Relaxed surfaces of TeZn4O7 (F-43m)

Miller indices refer to the conventional cell with roughly a = 8.6 Å. A slab's termination, or an adsorbate's site, needn't be the most stable one. Unless it was free, the lattice is the bulk crystal's, which may come from another functional.

A (100) slab (42 O, 6 Te and 24 Zn atoms), relaxed in r2SCAN with the first 28 atoms held:
72
Lattice="6.0507 0 0 0 12.1014 0 0 0 27.0954" pbc="T T F"
Zn 1.526 3.025 11.408
Zn 4.525 3.025 11.408
Zn 1.526 9.076 11.408
Zn 4.525 9.076 11.408
O 0 0 12.305
O 0 6.051 12.305
O 0 3.025 12.487
O 0 9.076 12.487
O 3.025 3.025 12.669
O 3.025 9.076 12.669
Zn 0 1.5 13.566
Zn 0 4.551 13.566
Zn 0 7.55 13.566
Zn 0 10.602 13.566
O 1.641 1.641 14.626
O 4.409 1.641 14.626
Te 3.025 3.025 14.626
O 1.641 4.409 14.626
O 4.409 4.409 14.626
O 1.641 7.692 14.626
O 4.409 7.692 14.626
Te 3.025 9.076 14.626
O 1.641 10.46 14.626
O 4.409 10.46 14.626
Zn 1.5 0 15.687
Zn 4.551 0 15.687
Zn 1.5 6.051 15.687
Zn 4.551 6.051 15.687
O 3.026 5.955 7.931
O 3.025 12.006 7.931
O 3.026 3.245 8.341
O 3.025 9.295 8.341
O 0 5.62 8.449
O 0 11.671 8.449
Zn 1.715 4.643 8.457
Zn 4.336 4.642 8.457
Zn 1.714 10.693 8.457
Zn 4.336 10.693 8.457
Zn 3.025 1.445 9.005
Zn 3.026 7.496 9.005
O 1.374 1.392 10.252
O 4.677 1.392 10.251
O 1.373 7.443 10.251
O 4.676 7.443 10.252
Te 0 0.018 10.393
O 1.393 4.703 10.424
O 4.658 4.704 10.424
Te 0 6.069 10.393
O 1.393 10.754 10.424
O 4.658 10.754 10.424
O 3.025 3.026 16.595
O 3.025 9.077 16.595
O 0 0.001 16.889
O 3.025 0 16.866
O 0 6.052 16.889
O 3.025 6.051 16.866
Zn 3.025 1.582 17.931
Zn 3.025 4.469 17.933
Zn 3.025 7.633 17.931
Zn 3.025 10.52 17.933
Te 0 0.001 18.776
Te 0 6.052 18.776
O 1.308 1.508 18.891
O 4.743 1.509 18.891
Zn 0 3.026 18.893
O 1.308 4.544 18.892
O 4.743 4.544 18.892
O 1.308 7.559 18.891
O 4.743 7.559 18.891
Zn 0 9.077 18.893
O 1.308 10.595 18.892
O 4.743 10.595 18.892

A (110) slab (28 O, 4 Te and 16 Zn atoms), relaxed in r2SCAN:
48
Lattice="6.0507 0 0 0 8.557 0 0 0 26.3872" pbc="T T F"
O 1.735 4.248 7.221
O 4.316 4.248 7.221
Zn 0 3.844 7.374
O 0 2.094 8.418
Te 3.025 4.343 8.562
O 3.025 6.206 8.624
O 3.025 2.289 8.655
Zn 1.538 1.28 9.087
Zn 4.513 1.28 9.087
O 1.638 4.203 10.043
O 4.413 4.203 10.043
Zn 0 3.217 10.081
Zn 3.025 7.359 10.075
O 1.377 8.452 10.333
O 4.673 8.452 10.333
O 0 1.896 11.599
Zn 1.515 5.29 11.635
Zn 4.536 5.29 11.635
O 3.025 6.396 11.705
O 0 6.539 11.731
Te 0 8.476 11.738
Zn 0 3.15 13.13
O 1.388 8.517 13.091
O 4.662 8.517 13.091
O 1.637 4.239 13.296
O 4.414 4.239 13.296
Zn 3.025 7.429 13.257
Te 3.025 4.198 14.65
O 0 2.118 14.682
O 3.025 2.26 14.656
Zn 1.511 1.012 14.752
Zn 4.54 1.012 14.752
O 3.025 6.174 14.788
O 1.648 4.173 16.054
O 4.403 4.173 16.054
Zn 0 3.08 16.313
Zn 3.025 7.495 16.306
O 1.387 8.481 16.345
O 4.664 8.481 16.345
Zn 1.488 5.559 17.3
Zn 4.563 5.559 17.3
O 0 6.567 17.732
Te 0 0.064 17.825
O 0 1.927 17.763
O 3.025 6.373 17.969
Zn 3.025 8.122 19.013
O 1.29 8.526 19.166
O 4.76 8.526 19.166

A (100) slab (21 O, 3 Te and 12 Zn atoms), relaxed in r2SCAN with the first 15 atoms held:
36
Lattice="6.0507 0 0 0 6.0507 0 0 0 27.4597" pbc="T T F"
O 3.025 3.025 11.408
O 0 3.025 11.591
O 0 0 11.773
Zn 1.526 3.025 12.669
Zn 4.525 3.025 12.669
Te 0 0 13.73
O 1.384 1.384 13.73
O 4.667 1.384 13.73
O 1.384 4.667 13.73
O 4.667 4.667 13.73
Zn 3.025 1.526 14.79
Zn 3.025 4.525 14.79
O 0 0 15.687
O 3.025 0 15.869
O 3.025 3.025 16.051
O 0 0 7.085
Zn 1.351 0 8.288
Zn 4.7 0 8.288
O 1.645 1.583 9.382
O 4.406 1.583 9.382
O 1.645 4.468 9.382
O 4.406 4.468 9.382
Te 3.025 3.025 9.525
Zn 0 1.482 10.491
Zn 0 4.569 10.491
Zn 1.475 0 17.105
Zn 4.576 0 17.105
Te 3.025 3.025 17.905
O 1.722 1.709 18.173
O 4.328 1.709 18.173
O 1.722 4.342 18.173
O 4.328 4.342 18.173
O 0 0 18.487
Zn 0 1.662 19.282
Zn 0 4.389 19.282
O 0 3.025 20.451

A (111) slab (42 O, 6 Te and 24 Zn atoms), relaxed in r2SCAN with the first 32 atoms held:
72
Lattice="6.0507 0 0 0 10.4801 0 0 0 29.0811" pbc="T T F"
O 1.384 2.694 12.07
O 4.667 2.694 12.07
O 0 5.091 12.07
O 1.641 7.934 12.07
O 4.409 7.934 12.07
O 3.025 10.331 12.07
Zn 3.025 1.747 12.567
Zn 0 6.987 12.567
Te 0 3.493 13.2
Te 3.025 8.733 13.2
O 0 1.895 14.33
O 1.384 4.292 14.33
O 4.667 4.292 14.33
O 3.025 7.135 14.33
O 1.641 9.532 14.33
O 4.409 9.532 14.33
O 3.025 1.747 14.435
O 0 6.987 14.435
Zn 1.5 0.866 15.058
Zn 4.551 0.866 15.058
Zn 3.025 3.508 15.058
Zn 1.526 6.106 15.058
Zn 4.525 6.106 15.058
Zn 0 8.748 15.058
O 1.641 0.948 17.011
O 4.409 0.948 17.011
O 3.025 3.345 17.011
O 1.384 6.188 17.011
O 4.667 6.188 17.011
O 0 8.585 17.011
Zn 0 0 17.507
Zn 3.025 5.24 17.507
O 2.189 4.479 6.871
O 1.319 9.639 7.061
O 3.496 6.794 7.203
Zn 2.542 8.352 7.401
Zn 0.8 3.697 7.634
Te 0.093 10.41 8.339
Te 3.158 5.339 8.364
O 5.965 3.458 9.176
O 1.494 0.828 9.312
O 1.625 6.082 9.266
O 3.082 8.738 9.266
O 0.063 8.83 9.428
O 2.904 3.624 9.454
O 4.764 0.811 9.693
O 4.494 6.012 9.662
Zn 4.439 2.633 10.106
Zn 4.547 7.908 10.131
Zn 3.12 10.45 10.106
Zn 1.369 2.545 10.181
Zn 0.106 5.157 10.159
Zn 1.627 7.894 10.16
Te 3.014 1.747 18.134
Te 0.01 6.989 18.123
O 2.97 0.133 19.216
O 1.649 2.515 19.187
O 4.348 2.52 19.215
O 0.011 5.463 19.22
O 1.38 7.825 19.214
O 4.686 7.795 19.18
O 5.967 0.089 19.557
O 3.023 5.198 19.611
Zn 3.024 7.059 19.89
Zn 4.418 9.571 19.903
Zn 1.474 9.626 19.978
Zn 6.028 1.918 20.071
Zn 1.406 4.29 20.065
Zn 4.647 4.308 20.068
O 6.046 3.522 21.107
O 3.381 8.504 21.284
O 2.233 9.157 21.7

A (210) slab (42 O, 6 Te and 24 Zn atoms), relaxed in r2SCAN with the first 27 atoms held:
72
Lattice="8.557 0 0 -4.2785 9.567 0 0 0 25.6589" pbc="T T F"
O 0 1.75 10.875
O 4.278 2.076 11.038
O -2.139 6.697 10.957
Zn 5.339 0.474 11.423
Zn -1.06 5.25 11.439
O 4.278 8.692 11.751
O 2.321 3.827 11.913
Te 4.278 3.827 11.913
O 6.236 3.827 11.913
O 0 8.529 12.076
Zn -1.06 2.404 12.388
Zn 5.339 7.179 12.404
O 4.278 5.577 12.789
O 6.418 0.957 12.87
O 0 5.903 12.952
Zn 1.06 4.301 13.336
Zn 3.218 9.076 13.353
O 4.278 2.952 13.664
O -1.957 7.654 13.827
Te 0 7.654 13.827
O 1.957 7.654 13.827
O 0 2.789 13.99
Zn 5.339 1.439 14.317
Zn 3.218 6.231 14.301
O 0 9.404 14.702
O 2.139 4.783 14.784
O 0 0.163 14.865
O 2.079 8.737 6.895
O 0.01 4.219 7.166
Zn 5.629 0.633 7.513
Zn 0.357 2.523 7.843
O 4.58 1.906 8.081
O 1.935 5.813 8.177
O -1.823 5.858 8.151
O -0.146 0.819 8.278
Te -0.001 5.623 8.401
Zn 2.264 7.781 8.509
Zn 3.075 4.377 8.74
O 2.043 2.82 8.788
O 0.207 7.412 9.077
O 4.173 7.805 9.159
Zn 3.272 1.383 9.283
Zn 5.344 6.298 9.401
O 1.986 0.027 9.947
O 0.078 4.649 10.025
O 2.319 9.448 10.02
Te 4.252 9.556 9.978
O 4.28 4.744 10.168
Zn -1.038 8.161 10.402
Zn 1.277 3.091 10.506
Zn 3.217 3.276 15.249
Zn -2.975 8.392 15.221
O 0.014 6.742 15.624
Te 0.062 1.926 15.695
O 6.605 2.016 15.752
O 4.328 6.85 15.8
O 1.977 1.868 15.903
Zn 1.059 5.189 16.322
Zn 3.46 0.481 16.478
O -0.151 3.653 16.596
Zn 6.423 3.848 16.603
O 4.458 4.052 16.591
Zn -1.282 6.983 16.956
O -2.127 8.667 16.956
Te 4.22 5.836 17.396
Zn 6.35 0.854 17.478
O -0.315 0.966 17.467
O -2.35 5.56 17.594
O 2.4 5.585 17.655
O 4.65 0.692 17.857
Zn -3.75 8.918 17.938
O 4.307 7.261 18.627
